Relaxed structures: Fm-3m Cs2TeCl6(100) on P21/c TaON(100)

1 cell of Cs2TeCl6(100) on 2 of TaON(100), with [01-1] along [011]; the film is strained by −0.3% and −3.1% in the plane and +1.7% along its normal. The learned potential PET-MAD placed the film on the substrate, for up to three pairs of terminations. DFT then relaxed up to 6 Å on each side of the interface, with the rest of the substrate held and the rest of the film rigid, and the same atoms of each slab alone.

The interface (24 Cl, 8 Cs, 32 N, 32 O, 32 Ta and 4 Te atoms), relaxed in r2SCAN+rVV10:
132
Lattice="5.0313 5.1739 0 -5.0313 5.1739 0 0 0 56" pbc="T T F"
O 1.349 2.797 6.871
O -3.862 5.383 6.871
O 1.169 5.383 6.871
O 1.348 7.971 6.871
Ta 0.358 3.987 8.016
Ta -2.874 6.575 8.013
Ta 2.157 6.575 8.013
Ta 0.358 9.161 8.016
N -1.252 2.757 8.606
N -1.264 5.346 8.604
N 3.767 5.346 8.604
N -1.252 7.931 8.606
N 1.22 2.645 9.359
N -3.737 5.233 9.358
N 1.295 5.233 9.358
N 1.22 7.819 9.359
Ta -0.277 1.399 9.973
Ta -2.238 3.986 9.971
Ta 2.793 3.986 9.971
Ta -0.277 6.573 9.973
O -1.636 2.288 11.099
O -0.88 4.875 11.098
O 4.152 4.875 11.098
O -1.636 7.462 11.099
O 0.858 1.373 11.752
O -3.372 3.96 11.75
O 1.659 3.96 11.75
O 0.857 6.547 11.752
Ta 0.225 4.829 12.855
Ta -2.74 7.416 12.855
Ta 2.291 7.416 12.855
Ta 0.225 10.003 12.855
N -1.226 3.582 13.586
N -1.29 6.169 13.586
N 3.742 6.169 13.586
N -1.226 8.756 13.586
N 1.226 3.473 14.146
N -3.742 6.06 14.146
N 1.29 6.06 14.146
N 1.226 8.647 14.146
Ta -0.225 2.226 14.877
Ta -2.291 4.813 14.877
Ta 2.74 4.813 14.877
Ta -0.225 7.4 14.877
O -1.652 3.083 16.001
O -0.864 5.67 16.001
O 4.168 5.67 16.001
O -1.652 8.257 16.001
O 0.864 2.208 16.619
O -3.379 4.795 16.619
O 1.652 4.795 16.619
O 0.864 7.382 16.619
Ta 0.225 0.478 17.743
Ta -2.74 3.065 17.743
Ta 2.291 3.065 17.743
Ta 0.225 5.652 17.743
N -1.29 1.818 18.474
N -1.226 4.405 18.474
N 3.805 4.405 18.474
N -1.29 6.992 18.474
N 1.29 1.709 19.034
N -3.805 4.296 19.034
N 1.226 4.296 19.034
N 1.29 6.883 19.034
Ta -0.225 3.049 19.765
Ta -2.291 5.636 19.765
Ta 2.74 5.636 19.765
Ta -0.225 8.223 19.765
O -0.856 1.322 20.879
O -1.654 3.907 20.884
O 3.358 3.897 20.868
O -0.848 6.481 20.875
O 0.872 3.018 21.521
O -3.37 5.618 21.526
O 1.632 5.602 21.519
O 0.879 8.203 21.512
Ta 0.269 1.31 22.639
Ta -2.759 3.892 22.639
Ta 2.233 3.884 22.644
Ta 0.254 6.466 22.634
N 3.8 5.226 23.213
N -1.3 7.812 23.233
N -1.255 2.666 23.295
N -1.209 5.227 23.316
N 1.279 2.544 24.025
N -3.799 5.136 23.988
N 1.235 5.136 24.017
N 1.285 7.723 23.963
Ta 2.845 6.492 24.54
Ta -0.335 9.089 24.547
Ta -2.162 6.534 24.617
Ta -0.361 3.939 24.732
O 3.695 5.058 25.699
O -1.037 7.624 25.711
O -1.299 2.464 25.772
O -1.513 5.05 25.773
Cl 1.075 3.836 27.223
Cs 3.879 6.317 28.236
Te 1.245 3.789 30.181
Cl -1.258 3.794 30.42
Cl 1.22 6.303 30.379
Cl -3.694 6.437 30.437
Cl -1.261 8.92 30.415
Cl 1.263 3.799 32.653
Cs -1.235 6.378 32.942
Cs 3.797 6.36 32.966
Cl 1.29 8.951 33.047
Cl -1.199 3.738 35.591
Cl -3.701 6.324 35.591
Cl 1.252 6.401 35.593
Te 1.293 8.949 35.591
Cl -1.244 8.991 35.59
Cl 1.294 8.95 38.148
Cs -1.223 6.366 38.232
Cs 3.807 6.364 38.229
Cl 1.293 3.776 38.315
Cl -1.244 3.817 40.871
Te 1.293 3.775 40.872
Cl 1.331 6.324 40.872
Cl -3.78 6.401 40.874
Cl -1.199 8.912 40.871
Cl 1.291 3.774 43.436
Cs -1.222 6.363 43.486
Cs 3.809 6.364 43.547
Cl 1.292 8.948 43.673
Cl -3.74 6.322 46.146
Cl 1.291 6.397 46.146
Cl -1.194 3.802 46.151
Cl -1.256 8.916 46.155
Te 1.291 8.949 46.222
Cs -1.22 6.358 48.493
Cl 1.29 8.952 48.823

The strained slab of Fm-3m Cs2TeCl6(100) alone (24 Cl, 8 Cs and 4 Te atoms), relaxed in r2SCAN+rVV10:
36
Lattice="5.0313 5.1739 0 -5.0313 5.1739 0 0 0 34.56" pbc="T T F"
Cl 1.386 3.711 6.691
Cs 3.938 6.275 7.021
Cl -1.192 3.717 9.317
Te 1.355 3.744 9.293
Cl 1.361 6.285 9.331
Cl -3.67 6.362 9.405
Cl -1.129 8.94 9.391
Cl 1.341 3.771 11.84
Cs 3.875 6.344 12.015
Cs -1.161 6.351 11.969
Cl 1.361 8.926 12.071
Cl -1.131 3.719 14.636
Cl -3.632 6.305 14.637
Cl 1.32 6.382 14.638
Te 1.362 8.931 14.636
Cl -1.176 8.972 14.635
Cl 1.362 8.932 17.194
Cs -1.155 6.348 17.277
Cs 3.875 6.345 17.275
Cl 1.361 3.757 17.361
Cl -1.176 3.798 19.916
Te 1.362 3.757 19.917
Cl 1.399 6.305 19.917
Cl -3.712 6.382 19.919
Cl -1.131 8.893 19.917
Cl 1.359 3.755 22.482
Cs -1.154 6.345 22.532
Cs 3.877 6.346 22.592
Cl 1.36 8.93 22.718
Cl -1.126 3.783 25.196
Cl -3.672 6.304 25.191
Cl 1.36 6.379 25.191
Cl -1.188 8.898 25.2
Te 1.36 8.931 25.267
Cs -1.152 6.34 27.538
Cl 1.358 8.934 27.868
